Relaxed point defects in RbKSnO3 (C2/c)

Each is one defect in a periodic cell, named by the atoms that it adds and removes. Nearby atoms may have rearranged, and its site needn't be the most stable one. Unless it was free, the lattice is the bulk crystal's, which may come from another functional.

Rb in place of one O atom (K12O35Rb13Sn12, charge +1), loosely relaxed in r2SCAN:
72
Lattice="1.9941 0 -11.3452 -8.4836 -6.2539 -5.5901 -8.4836 6.2539 -5.5901" pbc="T T T"
O -14.256 0.587 -19.776
Rb -9.463 -3.202 -18.382
K -12.558 -0.976 -18.369
Sn -9.405 0.768 -18.342
O -9.017 2.637 -17.939
O -8.558 -0.622 -17.136
O -14.695 -0.366 -16.894
O -10.918 0.592 -16.865
Rb -10.726 3.456 -15.685
Rb -7.128 -3.457 -15.567
O -10.166 -2.694 -15.647
Sn -10.029 -0.761 -15.605
K -6.601 -0.416 -15.595
K -13.11 1.179 -15.461
Sn -6.594 5.416 -15.485
Rb -7.913 2.264 -15.372
O -8.776 -0.048 -14.172
O -11.428 -0.387 -14.101
O -15.191 0.552 -14.063
O -2.454 0.632 -14.098
O -4.852 -0.557 -13.901
O -9.932 2.508 -13.085
Rb -4.373 -3.264 -12.874
Sn -10.261 0.618 -12.769
O -4.131 2.709 -12.802
Sn -7.285 -5.595 -12.711
O -7.399 -3.646 -12.746
Rb -10.356 -3.11 -12.661
K -13.479 -1.054 -12.652
K -0.873 -1.055 -12.692
Sn -4.013 0.78 -12.658
K -7.098 -1.142 -12.432
Rb -6.993 3.239 -12.392
O -15.573 -0.43 -11.3
O -9.347 -0.411 -11.278
O -3.101 -0.366 -11.258
O -11.802 0.677 -11.316
O 0.825 0.388 -11.23
O -5.585 0.702 -11.223
O -4.972 -2.449 -10.037
Rb -7.828 -3.148 -9.873
Sn -10.921 -0.472 -9.87
Sn -4.717 -0.519 -9.868
K -14.098 1.214 -9.931
K -7.776 1.211 -9.862
O -10.988 -2.413 -9.815
K -1.398 1.002 -9.803
Rb -10.811 3.227 -9.753
Rb -4.552 3.221 -9.829
O -7.694 3.745 -9.775
Sn -7.723 5.686 -9.821
O -9.911 0.623 -8.486
O 0.234 -0.544 -8.404
O -6.16 -0.275 -8.376
O -12.466 -0.156 -8.446
O -3.555 0.308 -8.429
K -8.327 -1.091 -7.238
Rb -8.036 3.137 -7.055
Sn -8.201 -5.577 -6.963
Rb -5.253 -3.073 -7.03
K -1.847 -1.208 -6.978
Sn -5.028 0.664 -6.965
O -5.027 2.602 -6.996
O -8.183 -3.619 -6.927
O -3.927 -0.348 -5.587
O -0.278 0.483 -5.612
O -6.514 0.339 -5.483
K -2.332 1.252 -4.214
Rb -5.396 3.239 -4.215
O -5.197 -2.545 -4.051
Sn -5.348 -0.612 -4.082
O -0.754 -0.372 -2.779

Rb in place of one O atom (K12O35Rb13Sn12, charge +3), loosely relaxed in r2SCAN:
72
Lattice="1.9941 0 -11.3452 -8.4836 -6.2539 -5.5901 -8.4836 6.2539 -5.5901" pbc="T T T"
O -14.103 0.84 -19.614
Rb -9.514 -3.209 -18.318
K -12.507 -1.085 -18.311
Sn -9.321 0.729 -18.265
O -8.924 2.608 -17.852
O -8.449 -0.6 -16.986
O -14.697 -0.427 -16.882
O -10.906 0.573 -16.869
Rb -7.615 3.244 -15.651
Rb -7.005 -2.791 -15.562
O -10.2 -2.588 -15.619
Sn -6.665 -6.19 -15.472
Sn -9.999 -0.657 -15.523
K -6.618 0.501 -15.491
Rb -10.753 3.15 -15.541
K -13.149 1.087 -15.417
O -2.558 0.604 -14.179
O -8.83 0.311 -14.149
O -7.934 5.594 -14.106
O -4.948 -0.688 -14.05
O -11.438 -0.371 -14.028
O -15.147 0.237 -13.979
O -4.492 2.591 -13.095
O -7.71 -3.733 -12.931
Rb -4.142 -3.213 -12.84
K -0.999 -1.113 -12.829
Sn -4.138 0.688 -12.781
O -10.259 2.596 -12.785
Rb -10.507 -3.066 -12.656
Sn -10.33 0.655 -12.672
Sn -7.273 -5.571 -12.573
K -7.196 -1.211 -12.568
K -13.475 -1.146 -12.523
Rb -7.232 2.94 -12.404
O -3.12 -0.366 -11.352
O -9.357 -0.447 -11.267
O -5.644 0.564 -11.307
O 0.697 0.769 -11.33
O -11.848 0.513 -11.211
O -4.943 -2.549 -10.113
Sn -4.704 -0.616 -9.952
K -7.758 1.05 -9.862
K -13.985 1.219 -9.929
Rb -4.6 3.163 -9.883
Rb -7.822 -3.062 -9.838
Sn -10.87 -0.557 -9.782
K -1.494 1.131 -9.803
Rb -10.738 3.135 -9.826
O -7.75 3.618 -9.82
Sn -7.742 5.54 -9.815
O -10.856 -2.5 -9.688
O -3.573 0.281 -8.523
O -6.144 -0.41 -8.438
O -12.401 -0.221 -8.357
O -9.835 0.533 -8.399
Rb -7.969 2.868 -7.209
K -8.238 -1.212 -7.095
K -1.854 -1.125 -7.084
O -5.073 2.536 -7.061
Sn -8.173 -5.62 -7.044
Rb -4.932 -3.066 -7.002
Sn -5.042 0.591 -7.049
O -7.737 -3.769 -6.72
O -3.94 -0.394 -5.668
O -6.532 0.267 -5.572
O -0.279 0.362 -5.604
O -7.486 5.505 -5.516
K -2.376 1.18 -4.256
Sn -5.385 -0.692 -4.173
Rb -5.252 3.129 -4.234
O -5.018 -2.584 -4.005
O -0.787 -0.37 -2.783

Rb in place of one O atom (K12O35Rb13Sn12, charge +2, atomic moments summing to 0.7 μB), loosely relaxed in r2SCAN:
72
Lattice="1.9941 0 -11.3452 -8.4836 -6.2539 -5.5901 -8.4836 6.2539 -5.5901" pbc="T T T"
O -14.224 0.615 -19.748
Rb -9.435 -3.247 -18.336
K -12.469 -0.963 -18.341
Sn -9.271 0.733 -18.239
O -8.771 2.545 -17.675
O -8.434 -0.679 -17.027
O -14.693 -0.369 -16.889
O -10.855 0.509 -16.837
Rb -10.996 3.255 -16.074
K -6.646 0.629 -15.676
Rb -7.033 -3.054 -15.621
O -10.013 -2.703 -15.555
Sn -9.937 -0.763 -15.536
Sn -6.611 5.645 -15.505
K -13.097 1.094 -15.398
Rb -8.379 2.845 -14.782
O -2.473 0.534 -14.163
O -11.428 -0.543 -14.073
O -4.985 -0.48 -14.069
O -8.834 0.212 -14.133
O -15.163 0.407 -14.028
O -10.528 2.528 -13.088
Rb -4.602 -3.205 -13.007
O -7.493 -3.683 -12.824
K -0.859 -1.147 -12.761
O -4.006 2.678 -12.809
Sn -7.285 -5.604 -12.682
Sn -10.419 0.609 -12.741
Sn -4.015 0.727 -12.749
Rb -10.355 -3.101 -12.607
K -13.502 -1.146 -12.615
K -7.187 -1.117 -12.538
Rb -6.666 3.197 -12.194
O -15.66 -0.581 -11.261
O -9.391 -0.356 -11.279
O -3.12 -0.425 -11.342
O -11.899 0.544 -11.252
O -5.581 0.684 -11.306
O 0.816 0.495 -11.245
O -5.119 -2.466 -10.173
Rb -7.865 -3.127 -9.856
Sn -4.745 -0.56 -9.945
K -14.079 1.195 -9.935
K -7.771 1.164 -9.875
Rb -10.842 3.156 -9.887
Sn -10.897 -0.488 -9.797
K -1.384 0.991 -9.82
O -7.787 3.714 -9.79
Sn -7.75 5.649 -9.825
O -10.936 -2.431 -9.728
Rb -4.342 3.153 -9.743
O -3.551 0.269 -8.525
O 0.357 -0.685 -8.424
O -6.148 -0.284 -8.434
O -12.398 -0.1 -8.364
O -9.831 0.585 -8.423
Rb -5.078 -3.087 -7.062
K -1.878 -1.19 -7.061
K -8.229 -1.142 -7.135
Rb -8.008 3.019 -7.078
Sn -8.172 -5.588 -6.993
Sn -4.991 0.614 -7.022
O -4.902 2.549 -6.977
O -7.987 -3.665 -6.881
O -3.94 -0.46 -5.652
O -0.294 0.421 -5.652
O -6.49 0.324 -5.576
K -2.381 1.214 -4.275
Sn -5.406 -0.671 -4.162
Rb -5.297 3.187 -4.221
O -5.178 -2.586 -4.002
O -0.778 -0.313 -2.793

K in place of one O atom (K13O35Rb12Sn12, charge +1), relaxed in r2SCAN:
72
Lattice="1.9941 0 -11.3452 -8.4836 -6.2539 -5.5901 -8.4836 6.2539 -5.5901" pbc="T T T"
O -14.272 0.382 -19.809
K -12.569 -1.104 -18.363
Sn -9.426 0.65 -18.42
Rb -9.261 -3.23 -18.339
O -9.431 2.605 -18.348
O -14.645 -0.394 -16.908
O -8.302 -0.21 -16.935
O -10.893 0.447 -16.923
K -8.616 2.389 -15.945
O -9.884 -2.58 -15.639
Rb -6.692 -3.193 -15.523
Sn -9.861 -0.649 -15.547
K -13.031 1.201 -15.513
Sn -6.74 5.356 -15.537
K -6.396 0.886 -15.269
O -11.364 -0.41 -14.105
O -8.799 0.403 -14.146
O -2.516 0.5 -14.133
O -4.933 -0.666 -13.985
O -15.125 0.54 -14.032
O -4.344 2.6 -13.004
O -7.313 -3.688 -12.804
Rb -4.11 -3.222 -12.761
Sn -7.241 -5.628 -12.729
Rb -10.32 -3.163 -12.666
K -13.485 -1.095 -12.701
K -0.889 -1.055 -12.698
Sn -10.348 0.658 -12.711
Sn -4.079 0.698 -12.735
O -10.306 2.6 -12.739
K -7.187 -1.178 -12.628
Rb -7.203 3.142 -12.551
O -15.631 -0.561 -11.292
O -9.365 -0.467 -11.338
O -3.135 -0.277 -11.256
O -11.873 0.476 -11.251
O -5.678 0.628 -11.32
O 0.8 0.44 -11.237
O -4.925 -2.438 -9.997
Rb -7.798 -3.124 -9.884
Sn -10.876 -0.657 -9.887
Sn -4.802 -0.494 -9.9
K -7.853 1.2 -9.942
Rb -4.552 3.24 -9.932
O -10.849 -2.592 -9.842
K -14.1 1.034 -9.844
K -1.337 1.131 -9.789
Rb -10.965 3.104 -9.794
O -7.576 3.731 -9.819
Sn -7.631 5.679 -9.807
Rb -2.229 -2.173 -9.426
O -9.903 0.466 -8.501
O 0.147 -0.569 -8.353
O -12.409 -0.485 -8.424
O -6.205 -0.158 -8.413
O -3.544 0.183 -8.43
Rb -5.207 -3.207 -7.065
Rb -7.953 3.075 -7.146
O -8.223 -3.662 -6.996
K -8.233 -1.074 -7.03
Sn -4.997 0.649 -6.982
O -4.915 2.585 -7.039
Sn -8.181 -5.615 -6.95
K -1.775 -1.111 -6.642
O -3.964 -0.403 -5.58
O -6.5 0.379 -5.517
O -0.175 0.553 -5.543
O -5.392 -2.652 -4.216
Rb -5.28 3.22 -4.236
Sn -5.437 -0.714 -4.147
K -2.318 1.126 -4.143
O -0.683 -0.466 -2.761

K in place of one O atom (K13O35Rb12Sn12, charge +3), loosely relaxed in r2SCAN:
72
Lattice="1.9941 0 -11.3452 -8.4836 -6.2539 -5.5901 -8.4836 6.2539 -5.5901" pbc="T T T"
O -14.072 0.921 -19.581
Rb -9.459 -3.235 -18.281
K -12.509 -1.086 -18.302
Sn -9.298 0.691 -18.252
O -8.94 2.589 -17.902
O -8.394 -0.57 -16.933
O -14.692 -0.42 -16.877
O -10.884 0.547 -16.862
K -7.654 3.694 -16.136
O -10.176 -2.595 -15.608
Sn -6.612 -6.083 -15.455
Rb -6.904 -2.67 -15.504
Sn -9.976 -0.666 -15.501
K -6.667 0.851 -15.469
Rb -10.62 3.046 -15.457
K -13.133 1.077 -15.423
O -2.605 0.623 -14.206
O -5.032 -0.614 -14.106
O -8.849 0.325 -14.114
O -7.866 5.602 -14.122
O -11.446 -0.386 -14.027
O -15.174 0.264 -13.999
O -4.521 2.607 -13.081
O -7.717 -3.731 -12.894
K -1.087 -1.136 -12.932
Rb -4.116 -3.161 -12.786
Sn -4.17 0.703 -12.795
Rb -10.526 -3.089 -12.663
O -10.324 2.563 -12.689
Sn -7.277 -5.572 -12.561
K -7.219 -1.199 -12.593
Sn -10.36 0.619 -12.642
K -13.51 -1.146 -12.546
Rb -7.302 2.981 -12.548
O -3.117 -0.356 -11.386
O -9.372 -0.506 -11.264
O -5.647 0.518 -11.314
O 0.66 0.634 -11.343
O -11.866 0.432 -11.181
O -4.832 -2.571 -10.043
Sn -4.667 -0.627 -9.954
K -7.763 1.028 -9.942
K -13.937 1.236 -9.88
Rb -4.606 3.144 -9.92
O -7.717 3.589 -9.863
Rb -7.797 -3.062 -9.847
Sn -10.855 -0.615 -9.76
K -1.481 1.125 -9.816
Rb -10.745 3.117 -9.818
Sn -7.738 5.51 -9.824
O -10.809 -2.556 -9.642
O -6.141 -0.409 -8.46
O -3.566 0.311 -8.53
O -9.817 0.501 -8.399
O -12.376 -0.279 -8.33
Rb -7.933 2.733 -7.272
K -8.23 -1.234 -7.082
K -1.876 -1.141 -7.097
Sn -5.052 0.6 -7.069
O -5.072 2.544 -7.066
Sn -8.19 -5.663 -7.041
Rb -4.961 -3.084 -6.996
O -7.781 -3.821 -6.626
O -3.981 -0.402 -5.683
O -6.577 0.308 -5.601
O -0.292 0.317 -5.611
O -7.458 5.528 -5.481
K -2.383 1.137 -4.257
Sn -5.45 -0.659 -4.199
Rb -5.238 3.157 -4.216
O -5.048 -2.542 -3.975
O -0.785 -0.446 -2.776

K in place of one O atom (K13O35Rb12Sn12, charge +2, atomic moments summing to 0.7 μB), loosely relaxed in r2SCAN:
72
Lattice="1.9941 0 -11.3452 -8.4836 -6.2539 -5.5901 -8.4836 6.2539 -5.5901" pbc="T T T"
O -14.217 0.475 -19.764
Rb -9.196 -3.244 -18.333
K -12.496 -1.139 -18.299
Sn -9.37 0.744 -18.342
O -9.205 2.688 -18.147
O -14.64 -0.376 -16.891
O -8.315 -0.272 -16.913
O -10.864 0.579 -16.863
O -10.073 -2.583 -15.752
K -8.528 2.419 -15.663
Sn -9.904 -0.665 -15.551
Rb -6.703 -3.038 -15.522
K -13.045 1.205 -15.464
Sn -6.708 5.578 -15.521
K -6.391 0.732 -15.282
O -2.516 0.54 -14.158
O -11.389 -0.438 -14.087
O -8.783 0.263 -14.113
O -4.888 -0.738 -13.97
O -15.127 0.477 -14.01
O -4.532 2.575 -13.219
O -7.527 -3.739 -12.913
O -10.297 2.559 -12.891
Rb -4.092 -3.303 -12.808
Sn -4.108 0.726 -12.782
Sn -7.246 -5.639 -12.696
Rb -10.374 -3.072 -12.66
K -13.484 -1.13 -12.653
K -0.908 -0.998 -12.69
Sn -10.34 0.623 -12.71
K -7.147 -1.239 -12.544
Rb -7.215 3.096 -12.501
O -15.706 -0.624 -11.262
O -9.363 -0.457 -11.296
O -3.15 -0.196 -11.27
O -5.691 0.702 -11.347
O -11.862 0.49 -11.244
O 0.802 0.539 -11.231
O -5.047 -2.388 -10.147
Rb -7.845 -3.125 -9.873
Sn -4.84 -0.453 -9.944
K -14.064 1.047 -9.888
K -7.852 1.19 -9.936
Rb -4.569 3.222 -9.882
O -10.842 -2.531 -9.76
Sn -10.87 -0.591 -9.828
Rb -10.895 3.143 -9.78
O -7.595 3.711 -9.783
Sn -7.655 5.645 -9.805
Rb -2.378 -2.359 -9.684
K -1.378 1.15 -9.728
O -3.554 0.101 -8.455
O -9.88 0.546 -8.461
O 0.284 -0.684 -8.431
O -12.396 -0.341 -8.368
O -6.208 -0.144 -8.424
K -8.237 -1.061 -7.059
Rb -8.033 2.992 -7.135
Sn -8.175 -5.595 -6.983
Rb -5.148 -3.144 -7.046
Sn -4.978 0.607 -6.981
O -4.866 2.543 -7.023
O -8.103 -3.653 -6.937
K -1.799 -1.174 -6.835
O -3.93 -0.469 -5.603
O -0.212 0.442 -5.596
O -6.476 0.309 -5.521
Rb -5.232 3.198 -4.252
O -5.286 -2.679 -4.163
K -2.344 1.151 -4.235
Sn -5.388 -0.741 -4.14
O -0.716 -0.4 -2.772

K in place of one Sn atom (K13O36Rb12Sn11, charge -3), loosely relaxed in r2SCAN:
72
Lattice="1.9941 0 -11.3452 -8.4836 -6.2539 -5.5901 -8.4836 6.2539 -5.5901" pbc="T T T"
O -14.043 0.948 -19.321
K -12.647 -1.051 -18.378
Sn -9.431 0.654 -18.353
Rb -9.554 -3.177 -18.322
O -9.409 2.593 -18.334
O -8.518 -0.597 -17.029
O -14.768 -0.532 -16.924
O -10.956 0.471 -16.919
K -13.138 1.148 -15.656
Rb -6.742 -3.279 -15.52
O -10.233 -2.618 -15.524
Sn -10.028 -0.696 -15.539
K -6.737 0.611 -15.518
O -6.736 3.026 -15.516
K -6.739 5.513 -15.519
Rb -9.552 3.144 -15.439
O -15.204 0.572 -14.207
O -11.513 -0.299 -14.107
O -8.927 0.273 -14.138
O -2.52 0.477 -14.117
O -4.956 -0.599 -14.006
K -13.561 -1.127 -12.786
Rb -7.199 3.171 -12.763
Sn -7.266 -5.477 -12.656
O -7.646 -3.537 -12.686
Rb -3.923 -3.179 -12.715
K -0.83 -1.052 -12.662
Sn -10.406 0.633 -12.683
Sn -4.044 0.654 -12.684
O -4.066 2.594 -12.699
Rb -10.433 -3.332 -12.616
K -7.205 -1.094 -12.636
O -10.306 2.565 -12.648
O 0.567 0.948 -11.72
O -15.496 -0.323 -11.493
O -9.38 -0.415 -11.276
O -3.034 -0.424 -11.289
O -11.926 0.413 -11.235
O -5.566 0.474 -11.229
O -4.68 -2.577 -9.92
Sn -4.559 -0.649 -9.856
K -1.31 1.086 -9.888
Rb -4.671 3.168 -9.919
Rb -7.733 -3.074 -9.844
O -10.783 -2.575 -9.767
Sn -10.91 -0.648 -9.835
K -14.16 1.088 -9.806
K -7.733 1.126 -9.844
Rb -10.797 3.168 -9.77
O -7.733 3.631 -9.845
Sn -7.734 5.59 -9.845
O -3.544 0.415 -8.457
O -9.904 0.477 -8.463
O -12.436 -0.424 -8.403
O -6.088 -0.418 -8.413
O 0.026 -0.318 -8.197
Rb -5.031 -3.328 -7.072
K -8.266 -1.097 -7.057
Sn -8.201 -5.479 -7.035
O -7.818 -3.538 -7.001
Sn -5.065 0.634 -7.01
O -5.168 2.566 -7.044
K -1.909 -1.126 -6.906
Rb -8.266 3.173 -6.925
O -3.957 -0.296 -5.584
O -6.542 0.269 -5.553
O -0.265 0.571 -5.484
Rb -5.918 3.146 -4.253
O -5.228 -2.616 -4.162
Sn -5.44 -0.695 -4.15
K -2.329 1.149 -4.033
O -0.7 -0.535 -2.766

K in place of one Sn atom (K13O36Rb12Sn11, charge -2, atomic moments summing to 0.9 μB), loosely relaxed in r2SCAN:
72
Lattice="1.9941 0 -11.3452 -8.4836 -6.2539 -5.5901 -8.4836 6.2539 -5.5901" pbc="T T T"
O -14.08 0.889 -19.38
Rb -9.512 -3.208 -18.288
K -12.622 -1.024 -18.345
Sn -9.408 0.67 -18.338
O -9.32 2.611 -18.262
O -8.467 -0.561 -17.006
O -14.766 -0.532 -16.924
O -10.921 0.504 -16.896
K -13.138 1.135 -15.635
Rb -6.743 -3.275 -15.519
O -10.194 -2.602 -15.537
Sn -9.989 -0.679 -15.529
K -6.737 0.686 -15.519
O -6.734 3.075 -15.517
K -6.737 5.496 -15.518
Rb -9.868 3.205 -15.429
O -15.2 0.548 -14.194
O -11.47 -0.294 -14.102
O -8.89 0.321 -14.132
O -2.555 0.509 -14.141
O -5.006 -0.56 -14.03
K -13.53 -1.117 -12.814
O -4.155 2.612 -12.772
Sn -7.286 -5.522 -12.677
O -7.662 -3.581 -12.703
Rb -3.965 -3.209 -12.748
K -0.854 -1.026 -12.696
Sn -10.39 0.641 -12.666
Sn -4.067 0.671 -12.696
Rb -10.449 -3.291 -12.624
K -7.216 -1.134 -12.626
O -10.284 2.574 -12.634
Rb -7.282 3.194 -12.633
O 0.603 0.885 -11.659
O -15.514 -0.461 -11.506
O -9.391 -0.447 -11.272
O -3.023 -0.371 -11.299
O -11.925 0.435 -11.234
O -5.572 0.457 -11.231
O -4.557 -2.579 -9.908
Sn -4.537 -0.645 -9.86
K -14.195 1.087 -9.863
Rb -4.641 3.158 -9.935
Rb -7.731 -3.112 -9.844
O -10.906 -2.576 -9.781
Sn -10.931 -0.642 -9.832
K -7.733 1.095 -9.843
K -1.277 1.084 -9.83
Rb -10.825 3.158 -9.754
O -7.731 3.622 -9.846
Sn -7.734 5.587 -9.846
O -3.546 0.435 -8.458
O -9.898 0.459 -8.459
O -6.076 -0.453 -8.418
O -12.445 -0.369 -8.393
O 0.046 -0.457 -8.185
Rb -5.019 -3.289 -7.065
K -8.254 -1.137 -7.067
O -5.19 2.572 -7.059
Rb -8.188 3.193 -7.057
Sn -8.183 -5.524 -7.013
O -7.807 -3.583 -6.984
Sn -5.079 0.639 -7.024
K -1.938 -1.115 -6.877
O -3.997 -0.291 -5.588
O -6.581 0.316 -5.561
O -0.269 0.548 -5.497
Rb -5.601 3.203 -4.264
O -5.269 -2.599 -4.151
Sn -5.479 -0.677 -4.161
K -2.329 1.137 -4.054
O -0.702 -0.534 -2.768

Sn in place of one O atom (K12O35Rb12Sn13, charge +4), loosely relaxed in r2SCAN:
72
Lattice="1.9941 0 -11.3452 -8.4836 -6.2539 -5.5901 -8.4836 6.2539 -5.5901" pbc="T T T"
O -14.037 0.68 -19.614
Rb -9.699 -3.116 -18.343
Sn -9.188 0.748 -18.254
K -12.445 -0.966 -18.216
O -8.546 2.683 -17.875
O -8.338 -0.533 -16.962
O -14.671 -0.33 -16.861
O -10.737 0.757 -16.867
Sn -7.643 3.699 -16.391
O -10.051 -2.521 -15.579
Sn -6.682 -6.147 -15.523
Sn -9.944 -0.58 -15.512
K -6.645 0.841 -15.472
Rb -6.979 -2.584 -15.385
Rb -10.7 3.245 -15.404
K -13.202 1.165 -15.333
O -2.595 0.664 -14.239
O -5.016 -0.54 -14.104
O -11.465 -0.319 -14.09
O -8.855 0.381 -14.106
O -15.406 0.294 -13.873
K -1.393 -1.412 -13.166
O -4.216 2.688 -12.855
Sn -4.117 0.736 -12.783
O -7.3 -3.519 -12.715
Rb -10.376 -3.086 -12.699
Rb -4.365 -3.121 -12.746
Sn -10.391 0.667 -12.671
O -10.39 2.611 -12.681
Rb -7.108 3.11 -12.675
Sn -7.187 -5.43 -12.584
K -13.498 -1.147 -12.597
K -7.214 -0.998 -12.585
O 0.36 -0.616 -11.375
O -3.189 -0.482 -11.424
O -9.426 -0.477 -11.297
O -5.616 0.629 -11.324
O -11.914 0.458 -11.204
K -7.811 1.133 -10.13
K -1.533 1.087 -10.057
Rb -7.857 -3.004 -9.965
Sn -4.724 -0.577 -9.955
O -4.959 -2.514 -9.9
Rb -10.662 3.161 -9.871
Rb -4.537 3.176 -9.902
O -7.631 3.664 -9.941
Sn -7.754 5.577 -9.917
Sn -10.868 -0.552 -9.774
K -13.977 1.265 -9.833
O -10.747 -2.476 -9.55
O -3.499 0.232 -8.554
O 0.373 -0.16 -8.548
O -6.167 -0.129 -8.485
O -9.785 0.593 -8.429
O -12.336 -0.167 -8.299
Rb -7.637 2.508 -7.406
K -8.183 -1.185 -7.144
K -1.748 -1.061 -7.083
Sn -4.914 0.609 -7.057
O -4.796 2.548 -6.97
Rb -4.76 -3.06 -6.895
O -8.368 -4.779 -5.663
O -3.937 -0.484 -5.677
O -6.518 0.327 -5.64
O -0.233 0.536 -5.615
O -7.667 4.971 -5.498
K -2.429 1.226 -4.303
Sn -5.45 -0.635 -4.207
Rb -5.349 3.2 -4.217
O -5.068 -2.521 -3.918
O -0.974 -0.634 -2.984
Sn 0.025 -0.021 -1.418

Sn in place of one O atom (K12O35Rb12Sn13, charge -2), loosely relaxed in r2SCAN:
72
Lattice="1.9941 0 -11.3452 -8.4836 -6.2539 -5.5901 -8.4836 6.2539 -5.5901" pbc="T T T"
O -14.19 0.827 -19.638
O -9.952 2.468 -18.641
K -12.783 -1.288 -18.512
Sn -9.547 0.595 -18.37
Rb -9.232 -3.112 -18.283
O -8.541 -0.534 -17.027
O -14.748 -0.421 -16.937
O -11.067 0.305 -16.915
Rb -10.325 2.982 -15.587
Rb -6.737 -3.119 -15.518
Sn -10.031 -0.705 -15.501
K -6.737 0.397 -15.515
K -13.143 1.101 -15.547
Sn -6.723 3.393 -15.502
Sn -6.735 5.999 -15.515
O -9.84 -2.61 -15.348
O -2.408 0.312 -14.119
O -9.015 0.394 -14.133
O -15.194 0.529 -14.097
O -11.571 -0.46 -14.044
O -4.931 -0.538 -14.005
Rb -10.274 -3.345 -12.667
Rb -4.243 -3.114 -12.748
K -7.238 -0.987 -12.679
Sn -10.523 0.616 -12.673
Sn -3.929 0.597 -12.662
O -10.557 2.564 -12.671
Sn -7.227 -5.391 -12.629
O -7.186 -3.453 -12.464
K -0.696 -1.284 -12.519
K -13.738 -1.094 -12.481
O -3.515 2.468 -12.383
Rb -7.579 2.738 -12.39
O 0.715 0.819 -11.395
O -3.086 -0.681 -11.324
O -9.376 -0.347 -11.289
O -15.58 0.267 -11.151
O -11.96 0.372 -11.167
O -5.532 0.496 -11.24
K -1.582 1.187 -10.179
O -10.729 -2.616 -9.879
Sn -4.595 -0.689 -9.864
Rb -10.961 3.254 -9.856
Rb -7.729 -2.918 -9.844
O -4.733 -2.619 -9.816
Sn -10.871 -0.686 -9.826
K -7.727 1.042 -9.836
Rb -4.517 3.254 -9.832
O -7.719 3.695 -9.844
Sn -7.729 5.65 -9.843
K -13.886 1.182 -9.507
O 0.111 0.259 -8.536
O -3.517 0.383 -8.523
O -12.38 -0.685 -8.364
O -6.09 -0.372 -8.396
O -9.94 0.503 -8.45
Rb -7.932 2.753 -7.295
O -8.297 -3.455 -7.228
K -1.744 -1.09 -7.212
Sn -8.244 -5.393 -7.061
Rb -5.201 -3.34 -7.023
K -8.239 -0.99 -7.015
Sn -4.959 0.617 -7.017
O -4.944 2.564 -7.025
O -3.896 -0.439 -5.64
O -6.463 0.376 -5.558
O -0.276 0.516 -5.592
O -5.604 -2.612 -4.334
Sn -5.435 -0.704 -4.185
K -2.311 1.1 -4.127
Rb -5.138 2.98 -4.106
O -0.709 -0.443 -2.745

Sn in place of one O atom (K12O35Rb12Sn13, charge -1, atomic moments summing to 0.6 μB), loosely relaxed in r2SCAN:
72
Lattice="1.9941 0 -11.3452 -8.4836 -6.2539 -5.5901 -8.4836 6.2539 -5.5901" pbc="T T T"
O -14.22 0.818 -19.671
O -9.919 2.492 -18.612
K -12.749 -1.259 -18.496
Sn -9.545 0.608 -18.377
Rb -9.243 -3.118 -18.274
O -8.543 -0.535 -17.044
O -14.755 -0.445 -16.947
O -11.061 0.316 -16.918
K -13.145 1.105 -15.562
Rb -10.325 3.003 -15.597
Rb -6.738 -3.086 -15.517
Sn -10.015 -0.688 -15.508
K -6.738 0.341 -15.514
Sn -6.723 3.312 -15.502
Sn -6.736 5.962 -15.516
O -9.835 -2.6 -15.341
O -2.414 0.322 -14.115
O -8.982 0.397 -14.136
O -15.191 0.509 -14.104
O -4.93 -0.539 -13.988
O -11.539 -0.424 -14.049
Rb -4.232 -3.12 -12.758
K -7.224 -1.005 -12.657
Sn -10.48 0.64 -12.677
Sn -3.931 0.61 -12.655
O -10.483 2.585 -12.665
Sn -7.245 -5.427 -12.63
Rb -10.306 -3.31 -12.646
O -7.238 -3.491 -12.495
K -0.729 -1.254 -12.537
K -13.666 -1.089 -12.538
O -3.548 2.492 -12.411
Rb -7.52 2.833 -12.398
O 0.742 0.811 -11.362
O -3.071 -0.644 -11.303
O -9.368 -0.357 -11.29
O -15.601 0.069 -11.181
O -11.937 0.403 -11.183
O -5.532 0.507 -11.236
K -1.553 1.178 -10.111
O -10.735 -2.6 -9.872
Sn -4.597 -0.671 -9.86
Rb -7.729 -2.927 -9.844
O -4.721 -2.605 -9.819
Sn -10.868 -0.668 -9.83
K -7.728 1.062 -9.84
Rb -10.968 3.245 -9.849
Rb -4.509 3.246 -9.838
O -7.721 3.682 -9.843
Sn -7.732 5.628 -9.844
K -13.917 1.173 -9.574
O 0.133 0.06 -8.506
O -3.54 0.414 -8.507
O -9.939 0.514 -8.453
O -12.395 -0.647 -8.385
O -6.098 -0.377 -8.397
Rb -7.987 2.84 -7.29
O -8.248 -3.491 -7.196
K -1.817 -1.087 -7.155
Sn -8.228 -5.428 -7.058
Rb -5.171 -3.308 -7.043
K -8.251 -1.007 -7.036
Sn -4.999 0.639 -7.013
O -5.015 2.583 -7.028
O -3.929 -0.409 -5.636
O -6.495 0.38 -5.554
O -0.282 0.496 -5.587
O -5.607 -2.602 -4.339
Sn -5.452 -0.688 -4.179
K -2.316 1.107 -4.119
Rb -5.124 3 -4.094
O -0.707 -0.458 -2.738
